Relaxed structures from a DFT study of these cases:
- an inhibitor layer of pyridine (bound by pyridine + H* → C5H6N*) on amorphous WO3 with 4.1 OH per nm² (a model of tungsten's native oxide)
- a full inhibitor layer of pyridine (bound by pyridine + H* → C5H6N*) on amorphous WO3 with 4.1 OH per nm² (a model of tungsten's native oxide)

They can include metastable forms and reference structures, such as a clean host or a free molecule. Learned potentials proposed many of the starting structures, and made any amorphous part.

A slab (C10H16N2O75W24), relaxed in r2SCAN+rVV10 with the first 41 atoms held:
127
Lattice="13 0 0 -6.5 11.2583 0 0 0 30" pbc="T T F"
O 9.265 6.312 6
O 4.03 7.802 6.834
O 5.083 1.396 6.901
O 6.802 7.093 6.995
W 8.525 6.497 7.505
O 9.619 2.319 7.848
W 5.19 7.299 7.954
O -4.59 11.031 8.09
O 8.461 4.839 8.161
O -3.351 7.589 8.39
W 5.209 1.922 8.495
O -0.436 8.037 8.541
O 4.078 3.421 8.591
O 6.772 2.964 8.651
O 0 2.267 8.779
O 4.562 5.848 8.786
O 1.914 5.646 9.039
W 8.707 3.062 9.056
O 5.324 8.605 9.173
O 6.236 0.538 9.312
O -2.498 9.727 9.434
O 3.776 1.086 9.534
O 7.17 6.813 9.628
W -1.751 8.041 9.59
W 3.143 4.679 9.686
W -3.952 10.958 9.659
O -5.116 9.355 10.006
O -2.032 6.262 10.066
O 8.383 1.628 10.191
O 9.856 3.882 10.182
O 2.038 3.284 10.321
W 0.402 2.379 10.408
O 1.269 0.734 10.642
W 6.707 8.163 10.662
O -0.513 4.042 10.75
W 7.045 0.512 11.014
O 11.819 1.503 11.228
O 2.555 7.682 11.188
O 1.342 10.29 11.179
O 3.686 5.254 11.291
O -0.996 8.367 11.286
O 5.677 9.835 11.326
W -1.929 4.944 11.429
O 5.283 7.277 11.623
O 5.358 0.128 11.732
O -3.532 10.39 11.792
O 9.203 5.715 12.004
O 7.728 7.899 12.211
W 5.108 11.236 12.226
W 3.591 7.045 12.356
O 7.22 1.614 12.512
O -1.027 6.098 12.452
O 3.27 1.696 12.603
O 10.615 3.719 12.745
O 3.453 10.955 12.724
W 3.899 0.148 12.922
O 0.64 2.822 12.858
W 8.722 6.784 13.333
W -0.744 8.143 13.257
O 1.025 8.783 13.258
O -2.752 7.676 13.394
O 2.368 6.021 13.475
O 3.623 8.452 13.544
O 6.105 11.213 13.678
O -1.422 9.676 13.76
O 4.63 5.88 14.138
O 7.214 5.902 14.061
O 5.256 0.914 14.277
O 8.574 2.897 14.256
O 6.014 3.529 14.311
W 2.307 9.746 14.317
W 6.738 1.93 14.372
W 0.684 3.254 14.538
O -3.778 10.953 14.505
O 1.41 11.257 14.454
O 10.895 1.746 14.645
W 10.109 3.677 14.626
O 9.636 5.424 14.608
O 2.566 3.51 14.799
O -0.945 4.05 14.777
O -0.511 7.246 14.784
O 8.202 8.232 14.87
W 3.06 5.326 15.105
H 0.436 5.858 15.161
O 3.952 10.441 15.326
O 1.036 5.114 15.439
O 0.386 1.79 15.507
W 6.08 5.438 15.48
W 11.691 0.466 15.644
W -4.68 9.85 15.601
O 1.826 8.932 15.773
H -1.423 6.793 16.034
O 7.108 1.877 16.143
H 2.323 7.567 16.122
O 6.69 10.491 16.133
O 4.421 4.678 16.201
O 2.819 6.702 16.299
O 6.151 6.884 16.382
H -3.721 7.142 16.442
H 7.242 3.434 16.526
O 10.098 3.482 16.505
O 7.169 4.434 16.596
H 7.293 0.72 16.918
N -1.849 6.426 16.935
H 10.47 2.695 16.95
O -3.719 9.643 17.011
H -1.237 10.886 17.003
O 11.251 1.023 17.223
C -3.153 6.6 17.182
H -0.014 5.65 17.451
N 0.751 11.051 17.521
C -0.431 10.431 17.566
C -1.043 5.755 17.769
H 2.756 11.134 17.995
C 1.838 10.574 18.133
C 9.287 6.087 18.334
H -1.551 8.803 18.345
C -0.578 9.273 18.303
H 8.226 6.215 18.498
C -1.55 5.23 18.938
C 1.755 9.412 18.876
C 0.531 8.762 18.966
C -2.902 5.396 19.221
H 2.642 9.019 19.353
H 0.445 7.851 19.547
H -0.897 4.678 19.6
H 9.677 4.973 20.125

A slab (C15H21N3O75W24), relaxed in r2SCAN+rVV10 with the first 41 atoms held:
138
Lattice="13 0 0 -6.5 11.2583 0 0 0 30" pbc="T T F"
O 9.265 6.312 6
O 4.03 7.802 6.834
O 5.083 1.396 6.901
O 6.802 7.093 6.995
W 8.525 6.497 7.505
O 9.619 2.319 7.848
W 5.19 7.299 7.954
O -4.59 11.031 8.09
O 8.461 4.839 8.161
O -3.351 7.589 8.39
W 5.209 1.922 8.495
O -0.436 8.037 8.541
O 4.078 3.421 8.591
O 6.772 2.964 8.651
O 0 2.267 8.779
O 4.562 5.848 8.786
O 1.914 5.646 9.039
W 8.707 3.062 9.056
O 5.324 8.605 9.173
O 6.236 0.538 9.312
O -2.498 9.727 9.434
O 3.776 1.086 9.534
O 7.17 6.813 9.628
W -1.751 8.041 9.59
W 3.143 4.679 9.686
W -3.952 10.958 9.659
O -5.116 9.355 10.006
O -2.032 6.262 10.066
O 8.383 1.628 10.191
O 9.856 3.882 10.182
O 2.038 3.284 10.321
W 0.402 2.379 10.408
O 1.269 0.734 10.642
W 6.707 8.163 10.662
O -0.513 4.042 10.75
W 7.045 0.512 11.014
O 11.819 1.503 11.228
O 2.555 7.682 11.188
O 1.342 10.29 11.179
O 3.686 5.254 11.291
O -0.996 8.367 11.286
O 5.699 9.839 11.314
W -1.933 4.944 11.429
O 5.283 7.297 11.634
O 5.382 0.129 11.771
O -3.519 10.385 11.802
O 9.209 5.713 12.01
O 7.737 7.908 12.213
W 5.134 11.235 12.225
O -1.024 6.093 12.441
W 3.578 7.055 12.375
O 7.205 1.688 12.489
O 3.289 1.653 12.699
O 10.584 3.72 12.748
O 3.485 10.954 12.704
O 0.694 2.817 12.827
W 3.909 0.09 12.965
W 8.72 6.792 13.333
W -0.734 8.139 13.255
O 1.022 8.792 13.319
O 2.36 6.008 13.427
O -2.749 7.683 13.377
O 3.588 8.449 13.587
O 6.131 11.21 13.686
O -1.418 9.673 13.783
O 7.222 5.882 14.039
O 4.637 5.9 14.134
O 5.318 0.917 14.302
W 6.792 1.915 14.335
O 6.049 3.507 14.328
O 7.967 0.062 14.377
O 8.598 2.88 14.357
W 2.305 9.763 14.387
W 0.729 3.234 14.512
W 10.15 3.695 14.643
O 9.664 5.439 14.631
O -3.734 10.903 14.564
O 10.9 1.743 14.652
O -0.928 4.006 14.735
O -0.53 7.197 14.741
O 2.569 3.472 14.88
O 8.221 8.186 14.888
W 3.038 5.365 15.106
H 0.397 5.826 15.153
O 3.992 10.436 15.335
O 1.021 5.083 15.37
O 0.414 1.763 15.484
W 6.065 5.437 15.46
W 11.733 0.477 15.621
W -4.666 9.792 15.64
H -1.805 6.828 15.867
O 1.789 9.125 15.896
O 6.705 10.451 16.143
O 7.106 1.827 16.217
H 3.89 2.076 16.187
O 4.463 4.675 16.209
O 2.75 6.651 16.223
O 6.147 6.902 16.347
H 7.299 3.481 16.538
O 10.181 3.538 16.532
O 7.209 4.471 16.588
H 6.328 1.47 16.784
H 9.201 5.882 16.789
N -2.065 7.011 16.859
H -0.354 8.148 16.941
H 10.552 2.754 16.979
H 3.094 8.051 17.129
O -3.761 9.575 17.081
O 11.355 1.036 17.22
C 3.861 1.599 17.16
H 1.755 1.881 17.443
C -3.172 6.503 17.412
C -1.202 7.796 17.519
N 5.016 1.123 17.632
H 3.204 10.33 17.693
C 2.672 1.501 17.873
N 3.73 8.353 17.899
H 4.307 6.39 18.063
C 3.84 9.643 18.232
C 4.474 7.386 18.448
C -3.448 6.781 18.736
C 5.029 0.532 18.827
C -1.438 8.094 18.844
C 2.69 0.885 19.115
H 5.995 0.17 19.166
H 8.656 6.364 19.174
C 4.755 10.02 19.194
C 5.391 7.711 19.426
H -0.745 8.728 19.377
H 4.865 11.07 19.423
C -2.574 7.58 19.457
C 3.891 0.389 19.605
H 1.775 0.785 19.688
C 5.538 9.041 19.794
H 5.995 6.928 19.864
H -2.778 7.808 20.497
H 6.272 9.32 20.54
H -2.55 11.159 20.57

A slab (C20H26N4O75W24), relaxed in r2SCAN+rVV10 with the first 41 atoms held:
149
Lattice="13 0 0 -6.5 11.2583 0 0 0 30" pbc="T T F"
O 9.265 6.312 6
O 4.03 7.802 6.834
O 5.083 1.396 6.901
O 6.802 7.093 6.995
W 8.525 6.497 7.505
O 9.619 2.319 7.848
W 5.19 7.299 7.954
O -4.59 11.031 8.09
O 8.461 4.839 8.161
O -3.351 7.589 8.39
W 5.209 1.922 8.495
O -0.436 8.037 8.541
O 4.078 3.421 8.591
O 6.772 2.964 8.651
O 0 2.267 8.779
O 4.562 5.848 8.786
O 1.914 5.646 9.039
W 8.707 3.062 9.056
O 5.324 8.605 9.173
O 6.236 0.538 9.312
O -2.498 9.727 9.434
O 3.776 1.086 9.534
O 7.17 6.813 9.628
W -1.751 8.041 9.59
W 3.143 4.679 9.686
W -3.952 10.958 9.659
O -5.116 9.355 10.006
O -2.032 6.262 10.066
O 8.383 1.628 10.191
O 9.856 3.882 10.182
O 2.038 3.284 10.321
W 0.402 2.379 10.408
O 1.269 0.734 10.642
W 6.707 8.163 10.662
O -0.513 4.042 10.75
W 7.045 0.512 11.014
O 11.819 1.503 11.228
O 2.555 7.682 11.188
O 1.342 10.29 11.179
O 3.686 5.254 11.291
O -0.996 8.367 11.286
O 5.679 9.836 11.346
W -1.935 4.916 11.477
O 5.263 7.289 11.627
O 5.388 0.152 11.776
O -3.511 10.408 11.812
O 9.167 5.713 11.946
O 7.692 7.888 12.223
W 5.096 11.244 12.226
W 3.579 7.054 12.368
O 7.194 1.713 12.498
O -1.018 6.111 12.461
O 3.291 1.675 12.73
O 3.441 10.986 12.726
O 10.594 3.759 12.759
O 0.67 2.822 12.867
W 3.916 0.109 12.975
W -0.755 8.145 13.226
W 8.751 6.742 13.314
O -2.767 7.712 13.291
O 1.001 8.822 13.323
O 2.345 6.012 13.431
O 3.572 8.456 13.583
O 12.571 0.019 13.695
O -1.438 9.68 13.766
O 7.173 5.887 14.026
O 4.598 5.898 14.137
O 5.332 0.913 14.313
W 6.828 1.922 14.31
O 8.568 2.874 14.408
O 6.049 3.488 14.429
W 2.305 9.763 14.387
O 7.95 0.083 14.485
W 0.675 3.226 14.549
O 9.622 5.494 14.57
O -3.727 10.914 14.582
O 10.821 1.771 14.845
O -0.984 3.968 14.818
O -0.566 7.232 14.754
W 10.099 3.711 14.873
O 8.274 8.148 14.919
O 2.521 3.469 14.964
H 0.35 5.853 15.01
W 2.992 5.352 15.102
O 0.956 5.108 15.285
O 3.986 10.417 15.339
W 6.041 5.507 15.443
O 0.385 1.747 15.525
W -4.641 9.762 15.638
W 11.716 0.46 15.675
H -1.451 6.939 15.926
O 1.836 9.057 15.874
O 6.727 10.394 16.091
H 3.655 1.08 16.178
O 4.442 4.712 16.213
O 7.014 1.859 16.301
O 2.652 6.583 16.274
O 6.083 6.984 16.312
H -3.78 6.817 16.535
H 7.418 3.654 16.559
O 9.992 3.735 16.592
H -0.594 10.371 16.645
O 7.175 4.595 16.66
H 7.438 1.085 16.75
H 5.686 2.026 16.937
N -1.761 6.647 16.92
C 3.616 1.655 17.095
H 3.154 7.904 17.147
O -3.75 9.603 17.109
O 11.453 0.814 17.342
H 0.244 6.434 17.324
C -3.043 6.559 17.281
H 1.526 1.44 17.485
N 4.768 2.19 17.504
C -0.752 6.324 17.739
H 3.499 10.171 17.675
C -0.255 10.336 17.678
C 2.459 1.868 17.826
N 3.818 8.158 17.914
N 0.836 11.053 17.965
H 4.222 6.152 18.071
C 4.065 9.432 18.221
H -1.849 9.081 18.357
C 4.474 7.13 18.465
C 4.856 2.971 18.585
C -3.368 6.128 18.553
C -0.937 9.593 18.634
H 5.838 3.382 18.782
H 8.587 6.032 18.812
C 2.524 2.665 18.957
C -1.023 5.882 19.016
C 5.03 9.73 19.164
C 1.3 11.036 19.215
C 3.737 3.229 19.344
H 8.681 0.385 19.403
C -2.349 5.782 19.425
C 5.425 7.372 19.433
H 5.253 10.768 19.36
H 1.625 2.853 19.533
H -0.206 5.618 19.674
C 5.712 8.688 19.777
H 5.962 6.542 19.87
C -0.438 9.566 19.929
H 3.812 3.865 20.216
C 0.707 10.294 20.228
H -2.583 5.42 20.42
H 6.485 8.902 20.505
H -0.942 8.991 20.697
H 1.127 10.302 21.227

A slab (C25H31N5O75W24), relaxed in r2SCAN+rVV10 with the first 41 atoms held:
160
Lattice="13 0 0 -6.5 11.2583 0 0 0 30" pbc="T T F"
O 9.265 6.312 6
O 4.03 7.802 6.834
O 5.083 1.396 6.901
O 6.802 7.093 6.995
W 8.525 6.497 7.505
O 9.619 2.319 7.848
W 5.19 7.299 7.954
O -4.59 11.031 8.09
O 8.461 4.839 8.161
O -3.351 7.589 8.39
W 5.209 1.922 8.495
O -0.436 8.037 8.541
O 4.078 3.421 8.591
O 6.772 2.964 8.651
O 0 2.267 8.779
O 4.562 5.848 8.786
O 1.914 5.646 9.039
W 8.707 3.062 9.056
O 5.324 8.605 9.173
O 6.236 0.538 9.312
O -2.498 9.727 9.434
O 3.776 1.086 9.534
O 7.17 6.813 9.628
W -1.751 8.041 9.59
W 3.143 4.679 9.686
W -3.952 10.958 9.659
O -5.116 9.355 10.006
O -2.032 6.262 10.066
O 8.383 1.628 10.191
O 9.856 3.882 10.182
O 2.038 3.284 10.321
W 0.402 2.379 10.408
O 1.269 0.734 10.642
W 6.707 8.163 10.662
O -0.513 4.042 10.75
W 7.045 0.512 11.014
O 11.819 1.503 11.228
O 2.555 7.682 11.188
O 1.342 10.29 11.179
O 3.686 5.254 11.291
O -0.996 8.367 11.286
O 5.694 9.83 11.375
W -1.932 4.916 11.479
O 5.264 7.283 11.626
O 5.363 0.156 11.754
O -3.531 10.398 11.812
O 9.177 5.706 11.934
O 7.692 7.882 12.217
W 5.102 11.25 12.235
W 3.583 7.058 12.363
O 7.206 1.645 12.523
O -1.011 6.113 12.457
O 3.262 1.671 12.733
O 3.447 10.997 12.719
O 10.621 3.767 12.781
O 0.63 2.83 12.934
W 3.909 0.109 12.96
W -0.745 8.146 13.221
W 8.763 6.744 13.296
O -2.766 7.715 13.272
O 1.008 8.799 13.322
O 2.321 6.017 13.426
O 3.578 8.445 13.581
O 12.552 0.06 13.724
O -1.433 9.677 13.751
O 7.168 5.853 13.973
O 4.563 5.885 14.135
O 5.304 0.893 14.306
W 6.785 1.907 14.345
O 8.548 2.9 14.329
O 6.011 3.485 14.359
W 2.298 9.746 14.41
O 7.943 0.055 14.507
W 0.621 3.234 14.612
O 9.607 5.509 14.571
O -3.727 10.893 14.58
O -0.587 7.225 14.755
O 10.781 1.767 14.943
W 10.041 3.712 14.875
O -1.028 3.963 14.899
O 8.245 8.134 14.878
H 0.307 5.898 14.97
O 2.478 3.478 15.056
W 2.946 5.355 15.084
O 0.916 5.146 15.254
O 3.992 10.392 15.332
W 6.051 5.484 15.375
O 0.359 1.755 15.606
W -4.642 9.738 15.617
W 11.701 0.441 15.71
H -1.465 6.875 15.932
O 1.83 9.021 15.88
O 6.735 10.38 16.089
O 7.038 1.907 16.245
O 4.424 4.67 16.179
O 2.657 6.561 16.303
O 6.115 6.949 16.259
H 7.218 3.536 16.511
H -3.794 6.915 16.505
H 2.554 1.68 16.646
O 9.882 3.733 16.593
O 7.093 4.516 16.615
H -0.9 10.752 16.75
H 7.377 1.115 16.774
H 4.305 3.289 16.759
N -1.802 6.577 16.913
O -3.755 9.519 17.089
H 0.169 6.187 17.343
C -3.091 6.602 17.261
O 11.433 0.685 17.402
H 3.386 7.326 17.365
H 4.028 9.579 17.447
C 3.205 1.653 17.512
N 4.22 2.524 17.518
C -0.29 10.439 17.595
C -0.837 6.162 17.744
N 0.87 11.079 17.753
N 4.122 7.628 18.082
C 4.557 8.889 18.089
H -1.679 8.976 18.297
H 5.878 3.35 18.414
H 8.207 3.501 18.369
C 5.104 2.6 18.52
C -3.466 6.216 18.533
C -0.71 9.433 18.454
H 2.225 0.085 18.566
C 3.037 0.796 18.584
H 10.28 2.216 18.648
H 4.327 5.656 18.607
C 1.682 10.713 18.743
H 8.484 6.212 18.786
C 4.727 6.649 18.763
H 6.005 10.252 18.819
H 2.624 11.248 18.809
C 5.658 9.229 18.853
C -1.161 5.746 19.018
C 8.543 3.248 19.368
C -2.493 5.78 19.418
C 9.727 2.534 19.524
C 5.825 6.926 19.548
C 0.129 9.065 19.497
C 3.943 0.845 19.634
C 4.996 1.753 19.603
C 6.297 8.236 19.584
C 1.355 9.704 19.639
H -0.381 5.394 19.679
H 6.32 6.118 20.074
H -0.166 8.283 20.188
H 7.182 8.475 20.162
H 5.73 1.816 20.394
N 7.801 3.693 20.39
H -2.772 5.443 20.41
H 2.045 9.436 20.43
H 3.838 0.167 20.472
C 10.166 2.265 20.811
H 11.084 1.711 20.973
C 8.245 3.429 21.625
C 9.413 2.726 21.887
H 7.633 3.8 22.443
H 9.721 2.547 22.91

A slab (C25H31N5O75W24), relaxed in r2SCAN+rVV10 with the first 41 atoms held:
160
Lattice="13 0 0 -6.5 11.2583 0 0 0 30" pbc="T T F"
O 9.265 6.312 6
O 4.03 7.802 6.834
O 5.083 1.396 6.901
O 6.802 7.093 6.995
W 8.525 6.497 7.505
O 9.619 2.319 7.848
W 5.19 7.299 7.954
O -4.59 11.031 8.09
O 8.461 4.839 8.161
O -3.351 7.589 8.39
W 5.209 1.922 8.495
O -0.436 8.037 8.541
O 4.078 3.421 8.591
O 6.772 2.964 8.651
O 0 2.267 8.779
O 4.562 5.848 8.786
O 1.914 5.646 9.039
W 8.707 3.062 9.056
O 5.324 8.605 9.173
O 6.236 0.538 9.312
O -2.498 9.727 9.434
O 3.776 1.086 9.534
O 7.17 6.813 9.628
W -1.751 8.041 9.59
W 3.143 4.679 9.686
W -3.952 10.958 9.659
O -5.116 9.355 10.006
O -2.032 6.262 10.066
O 8.383 1.628 10.191
O 9.856 3.882 10.182
O 2.038 3.284 10.321
W 0.402 2.379 10.408
O 1.269 0.734 10.642
W 6.707 8.163 10.662
O -0.513 4.042 10.75
W 7.045 0.512 11.014
O 11.819 1.503 11.228
O 2.555 7.682 11.188
O 1.342 10.29 11.179
O 3.686 5.254 11.291
O -0.996 8.367 11.286
O 5.641 9.835 11.29
W -1.906 4.945 11.464
O 5.271 7.29 11.629
O 5.371 0.213 11.766
O -3.499 10.377 11.812
O 9.198 5.691 11.944
O 7.705 7.871 12.222
W 5.105 11.237 12.206
O -0.991 6.134 12.444
W 3.575 7.073 12.377
O 7.286 1.648 12.544
O 3.442 11.034 12.733
O 3.221 1.606 12.807
O 0.472 2.513 12.768
O 10.705 3.774 12.795
W 3.925 0.063 12.982
O -2.755 7.759 13.23
W -0.71 8.159 13.244
W 8.803 6.754 13.297
O 1.049 8.834 13.344
O 2.262 6.243 13.513
O 3.665 8.543 13.518
O 6.117 11.16 13.65
O -1.38 9.72 13.743
O 2.363 3.804 13.931
O 7.208 5.89 14.036
O 4.541 5.915 14.146
O 5.352 0.953 14.304
W 2.371 9.79 14.348
W 6.851 1.911 14.354
W 0.73 3.048 14.4
O 6.134 3.519 14.374
O 7.965 0.071 14.536
O 8.711 2.891 14.478
O 9.709 5.511 14.539
O -3.662 10.817 14.619
O 11.13 1.878 14.753
W 10.242 3.727 14.802
O -0.618 4.161 14.768
O -0.65 7.31 14.776
O 8.317 8.082 14.932
W 2.883 5.287 15.039
O 4.044 10.539 15.282
W 6.026 5.51 15.37
O 0.638 1.557 15.454
W 11.868 0.466 15.624
W -4.599 9.689 15.662
H -1.45 6.822 15.916
O 2.025 9.034 15.853
O 1.794 3.909 16.139
O 4.355 4.649 16.122
O 6.749 10.297 16.087
O 2.203 6.402 16.183
O 7.061 1.922 16.274
O 6.03 6.961 16.283
O 10.345 3.785 16.53
H -3.796 6.703 16.459
H -0.499 10.586 16.55
H 7.218 3.597 16.555
O 7.036 4.563 16.674
H 7.504 1.187 16.77
H 2.424 1.669 16.826
H 4.17 3.309 16.808
N -1.792 6.569 16.917
H 1.476 4.17 17.025
H 2.884 7.906 17.064
C -3.084 6.513 17.247
O -3.746 9.49 17.156
O 11.564 0.81 17.291
H 0.196 6.384 17.393
H 3.797 9.986 17.392
C -0.078 10.407 17.537
C 3.162 1.636 17.62
N 4.149 2.536 17.56
H -0.528 3.06 17.808
C -0.812 6.321 17.793
N 3.636 7.979 17.783
N 1.019 11.103 17.846
C 4.214 9.169 17.961
H 3.553 5.955 18.09
H -1.591 9.022 18.14
H 5.873 3.368 18.294
C 4.065 6.863 18.381
C -0.671 9.517 18.422
C 5.122 2.609 18.477
C -3.454 6.204 18.541
H 2.323 0.014 18.714
C 3.111 0.751 18.681
C 0.022 3.037 18.744
N 1.109 3.812 18.836
H 8.492 6.134 18.771
C 5.307 9.281 18.8
H 5.788 10.246 18.886
C 1.585 10.917 19.037
C -1.127 6.019 19.102
H 8.976 0.248 19.235
C 5.132 6.925 19.251
C -2.464 5.959 19.479
C 5.767 8.146 19.452
H 11.705 1.622 19.638
C 5.121 1.745 19.552
C 4.097 0.81 19.656
H 5.49 6.017 19.718
C -0.074 9.321 19.661
C -0.419 2.237 19.792
H -0.333 5.818 19.808
C 1.795 3.806 19.981
H 2.68 4.437 20.015
C 1.081 10.026 19.976
H 6.637 8.206 20.095
H 5.919 1.794 20.281
H -0.508 8.627 20.373
H 4.077 0.119 20.489
H -2.727 5.706 20.5
H 1.581 9.896 20.929
C 0.292 2.248 20.982
C 1.425 3.049 21.082
H -0.025 1.639 21.822
H 2.016 3.082 21.99

A slab (C30H36N6O75W24), relaxed in r2SCAN+rVV10 with the first 41 atoms held:
171
Lattice="13 0 0 -6.5 11.2583 0 0 0 30" pbc="T T F"
O 9.265 6.312 6
O 4.03 7.802 6.834
O 5.083 1.396 6.901
O 6.802 7.093 6.995
W 8.525 6.497 7.505
O 9.619 2.319 7.848
W 5.19 7.299 7.954
O -4.59 11.031 8.09
O 8.461 4.839 8.161
O -3.351 7.589 8.39
W 5.209 1.922 8.495
O -0.436 8.037 8.541
O 4.078 3.421 8.591
O 6.772 2.964 8.651
O 0 2.267 8.779
O 4.562 5.848 8.786
O 1.914 5.646 9.039
W 8.707 3.062 9.056
O 5.324 8.605 9.173
O 6.236 0.538 9.312
O -2.498 9.727 9.434
O 3.776 1.086 9.534
O 7.17 6.813 9.628
W -1.751 8.041 9.59
W 3.143 4.679 9.686
W -3.952 10.958 9.659
O -5.116 9.355 10.006
O -2.032 6.262 10.066
O 8.383 1.628 10.191
O 9.856 3.882 10.182
O 2.038 3.284 10.321
W 0.402 2.379 10.408
O 1.269 0.734 10.642
W 6.707 8.163 10.662
O -0.513 4.042 10.75
W 7.045 0.512 11.014
O 11.819 1.503 11.228
O 2.555 7.682 11.188
O 1.342 10.29 11.179
O 3.686 5.254 11.291
O -0.996 8.367 11.286
O 5.694 9.838 11.326
W -1.917 4.953 11.441
O 5.251 7.315 11.635
O 5.383 0.154 11.759
O -3.507 10.366 11.784
O 9.211 5.699 11.986
O 7.712 7.886 12.217
W 5.132 11.241 12.23
O -1.01 6.104 12.439
W 3.572 7.049 12.381
O 7.253 1.657 12.522
O 3.262 1.649 12.61
O 3.48 10.982 12.719
O 0.57 2.738 12.848
O 10.632 3.738 12.784
W 3.896 0.106 12.936
W -0.724 8.202 13.245
W 8.773 6.785 13.319
O -2.749 7.74 13.259
O 1.026 8.866 13.322
O 2.19 6.069 13.464
O 3.563 8.425 13.6
O 6.123 11.225 13.695
O -1.423 9.729 13.776
O 4.521 5.783 13.989
O 7.197 5.909 14.005
O 5.294 0.954 14.277
W 6.798 1.914 14.335
O 6.089 3.516 14.318
O 8.647 2.914 14.404
W 2.313 9.783 14.429
O 7.972 0.103 14.506
W 0.74 3.179 14.528
O 2.617 3.456 14.456
O -3.765 10.895 14.515
O 9.669 5.489 14.579
W 10.191 3.729 14.678
O -0.592 7.295 14.735
O 10.949 1.772 14.801
O -0.865 4.058 14.78
O -4.685 8.112 14.935
W 2.806 5.311 15.041
W 5.932 5.521 15.282
O 4.023 10.41 15.316
O 0.503 1.723 15.545
W -4.581 9.741 15.637
W 11.778 0.428 15.657
O 1.189 4.778 15.788
H -1.144 6.794 15.939
O 1.785 9.095 15.893
O 4.304 4.621 16.09
O 2.837 6.75 16.147
O 5.839 6.998 16.138
O 6.797 10.39 16.126
O 7.044 1.945 16.229
H 2.577 1.782 16.526
H 7.156 3.657 16.524
O 10.203 3.682 16.552
O 6.961 4.619 16.611
H 7.423 1.172 16.749
H 4.321 3.414 16.704
H -0.737 10.63 16.718
H -3.351 6.3 16.816
N -1.318 6.605 17.006
O -3.575 9.647 17.036
H -1.98 3.578 17.121
H 3.121 7.075 17.082
H 0.696 6.935 17.215
H 4.314 9.182 17.211
O 11.465 0.77 17.316
C 3.186 1.746 17.422
N 4.227 2.579 17.471
C -2.526 6.352 17.516
C -0.234 10.523 17.677
H 0.941 3.945 17.768
C -0.216 6.706 17.757
N 0.911 11.193 17.823
C 4.219 8.855 18.24
H 6.321 6.373 18.262
H 2.049 0.259 18.438
N -0.907 3.339 18.422
H 5.874 3.329 18.437
N 3.574 7.703 18.43
C 2.912 0.907 18.488
C 5.061 2.617 18.517
H -1.718 9.238 18.521
C 0.394 3.538 18.615
C -0.774 9.744 18.689
N 7.536 7.949 18.757
C -2.663 6.163 18.88
H 9.028 0.365 19.013
C 1.585 11.086 18.966
C -0.302 6.535 19.124
C 6.874 6.835 19.073
H 5.26 10.519 19.078
H 10.314 2.68 19.197
H 9.362 5.935 19.285
C 4.747 9.591 19.296
C -1.635 2.84 19.42
H -4.21 9.43 19.408
C 3.76 0.925 19.583
C 4.857 1.782 19.597
C -1.541 6.259 19.689
H 0.588 6.632 19.73
C 3.43 7.236 19.671
C -4.765 8.549 19.719
C 1.017 3.265 19.828
H 2.919 6.281 19.767
H 2.081 3.441 19.941
C -0.085 9.657 19.892
C 1.124 10.326 20.034
C 6.893 6.279 20.35
H 3.575 0.268 20.426
H 5.552 1.795 20.426
H 6.347 5.364 20.55
C 4.59 9.108 20.585
C -1.1 2.536 20.663
H -0.48 9.06 20.707
H -1.632 6.11 20.759
C 3.916 7.906 20.782
C 0.256 2.758 20.871
H 1.705 10.258 20.945
C 8.295 8.087 21.029
C 7.612 6.92 21.349
H 11.267 2.134 21.445
H 4.999 9.651 21.43
H 0.712 2.533 21.829
H 3.785 7.487 21.772
H -4.125 8.621 21.773
H 7.642 6.519 22.357
